Relaxed surfaces of SnGeS4 (I-4)

Miller indices refer to the conventional cell with roughly a = 5.7 Å, c = 9.3 Å. A slab's termination, or an adsorbate's site, needn't be the most stable one. Unless it was free, the lattice is the bulk crystal's, which may come from another functional.

A (112) slab (10 Ge, 40 S and 10 Sn atoms), relaxed in r2SCAN+rVV10 with the first 24 atoms held:
60
Lattice="7.9674 0 0 0 12.442 0 0 0 29.7069" pbc="T T F"
S 5.892 5.984 13.2
S 5.892 12.205 13.2
S 0.1 2.827 13.26
S 0.1 9.048 13.26
S 3.884 2.934 13.388
S 2.075 6.112 13.353
S 3.884 9.155 13.388
S 2.075 12.333 13.353
Ge 1.992 1.991 14.065
Sn 0 5.102 14.065
Ge 1.992 8.212 14.065
Sn 0 11.323 14.065
S 1.909 2.314 16.259
S 4.084 5.378 16.319
S 1.909 8.535 16.259
S 4.084 11.599 16.319
S 6.059 2.442 16.413
S 7.867 5.485 16.447
S 6.059 8.663 16.413
S 7.867 11.706 16.447
Sn 3.984 1.432 17.125
Ge 5.976 4.542 17.125
Sn 3.984 7.653 17.125
Ge 5.976 10.763 17.125
S 0.1 3.884 7.058
S 0.1 10.105 7.058
S 1.982 0.87 7.554
S 1.982 7.091 7.554
Sn 7.411 0.134 7.696
Sn 7.411 6.355 7.696
Ge 1.469 2.805 8.254
Ge 1.469 9.026 8.254
S 2.113 3.755 10.078
S 2.113 9.976 10.078
S 4.131 0.299 10.162
S 7.892 0.293 10.187
S 4.131 6.52 10.162
S 7.892 6.514 10.187
S 6.064 3.595 10.282
S 6.064 9.816 10.282
Sn 4.031 2.541 11.009
Ge 6.043 5.712 11.009
Sn 4.031 8.762 11.009
Ge 6.043 11.933 11.009
S 2.034 4.973 18.929
S 2.034 11.194 18.929
S 5.952 4.779 19.332
S 5.952 11 19.332
S 3.83 1.779 19.537
S 3.83 8 19.537
S 0.028 1.633 19.635
S 0.028 7.854 19.635
Ge 1.995 0.66 20.064
Sn 0.176 4.003 20.08
Ge 1.995 6.881 20.064
Sn 0.176 10.224 20.08
S 2.086 6.148 22.193
S 2.086 12.369 22.193
S 0.283 5.162 22.261
S 0.283 11.383 22.261

A (110) slab (8 Ge, 32 S and 8 Sn atoms), relaxed in r2SCAN+rVV10:
48
Lattice="7.9674 0 0 0 9.5565 0 0 0 30.2147" pbc="T T F"
S 1.568 1.035 7.552
S 4.62 4.998 7.839
Sn 7.103 0.497 8.24
S 7.336 7.506 8.17
S 0.089 3.801 8.988
S 3.875 8.385 9.002
Ge 1.967 2.582 9.068
Ge 5.451 6.78 9.076
S 4.059 3.548 9.21
Sn 3.891 0.074 11.066
S 2.002 1.572 11.083
Sn 7.859 4.946 11.106
S 6.047 1.201 11.246
S 1.999 6.119 11.206
S 5.77 6.147 11.181
S 4.059 3.567 13.048
S 0.089 8.413 13.032
Ge 5.972 2.449 13.114
S 7.85 3.622 13.139
Ge 1.974 7.248 13.113
S 3.842 8.438 13.166
S 5.901 1.319 15.023
S 1.915 6.076 14.997
Sn 7.96 0.065 15.119
Sn 3.991 4.843 15.095
S 2.069 1.298 15.217
S 6.05 6.098 15.192
S 0.141 3.66 17.049
Ge 2.01 2.47 17.101
Ge 5.979 7.227 17.101
S 4.101 8.4 17.075
S 3.895 3.634 17.183
S 7.892 8.345 17.167
S 1.985 1.341 19.009
S 6.181 1.368 19.033
S 5.904 5.979 18.969
Sn 4.092 0.167 19.109
Sn 0.092 4.852 19.149
S 1.981 6.35 19.131
S 7.892 8.326 21.005
Ge 6.5 2.001 21.138
Ge 2.017 7.36 21.146
S 0.109 3.606 21.213
S 3.895 8.579 21.226
S 4.615 2.728 22.045
Sn 4.848 5.276 21.974
S 7.331 0.22 22.376
S 2.416 5.813 22.663

A (001) slab (8 Ge, 32 S and 8 Sn atoms), relaxed in r2SCAN+rVV10:
48
Lattice="7.9674 0 0 0 7.9674 0 0 0 33.3929" pbc="T T F"
S 2.269 0.319 8.029
Sn 0.443 6.527 7.961
S 3.042 3.915 8.097
S 6.088 7.661 8.197
S 5.094 3.992 8.251
Ge 2.363 2.074 9.331
Ge 5.494 5.938 9.392
S 0.264 2.154 10.143
S 7.515 5.993 10.538
S 3.763 5.956 10.75
S 3.978 2.126 10.853
Sn 0.048 3.919 11.759
Sn 3.912 0.033 11.984
S 5.97 3.837 13.055
S 2.036 4.09 13.113
S 6.027 0.047 13.163
S 1.797 7.887 13.162
Ge 5.988 1.971 14.264
Ge 1.895 5.978 14.285
S 4.067 1.923 15.383
S 3.816 6.06 15.404
S 7.843 2.061 15.472
S 0.035 5.869 15.483
Sn 3.947 3.985 16.634
Sn 7.914 7.953 16.702
S 1.869 3.895 17.861
S 6.029 4.055 17.856
S 5.841 7.834 17.935
S 2.011 0.118 17.95
Ge 1.962 2.039 19.068
Ge 5.922 5.914 19.055
S 3.886 2.078 20.17
S 4.013 5.815 20.178
S 7.811 6.056 20.226
S 0.095 2.022 20.278
Sn 3.898 7.932 21.352
Sn 0.016 4.065 21.577
S 1.807 0.032 22.486
S 5.942 7.783 22.586
S 5.91 3.567 22.8
S 1.783 4.283 23.19
Ge 5.962 1.546 23.945
Ge 1.86 6.381 24.004
S 7.907 1.142 25.087
S 4.24 2.142 25.142
S 0.017 7.056 25.238
S 3.612 6.286 25.309
Sn 5.375 4.464 25.376

A (100) slab (5 Ge, 20 S and 5 Sn atoms), relaxed in r2SCAN+rVV10 with the first 12 atoms held:
30
Lattice="5.6338 0 0 0 9.5565 0 0 0 28.4823" pbc="T T F"
Sn 2.817 4.778 11.495
Ge 0 7.167 11.495
S 1.397 8.325 12.774
S 4.096 1.231 12.915
S 4.355 6.01 12.892
S 1.42 3.547 13.033
Sn 0 0 14.312
Ge 2.817 2.389 14.312
S 4.213 3.547 15.591
S 1.538 1.231 15.708
S 1.279 6.01 15.732
S 4.237 8.325 15.85
S 3.436 0.74 7.471
S 2.071 8.756 7.512
S 0.632 2.58 7.583
Sn 0.111 0.279 8.768
Ge 2.325 2.335 8.946
S 3.942 3.677 9.616
S 1.255 5.977 10.119
S 4.34 8.246 10.076
S 1.499 1.167 10.58
Sn 2.84 4.81 17.112
Ge 0.05 7.224 17.141
S 4.381 6.024 18.518
S 1.312 8.407 18.469
S 4.39 1.433 18.622
S 1.428 3.636 18.739
Ge 2.532 1.923 19.487
Sn 5.282 9.141 20.26
S 1.642 1.048 21.203
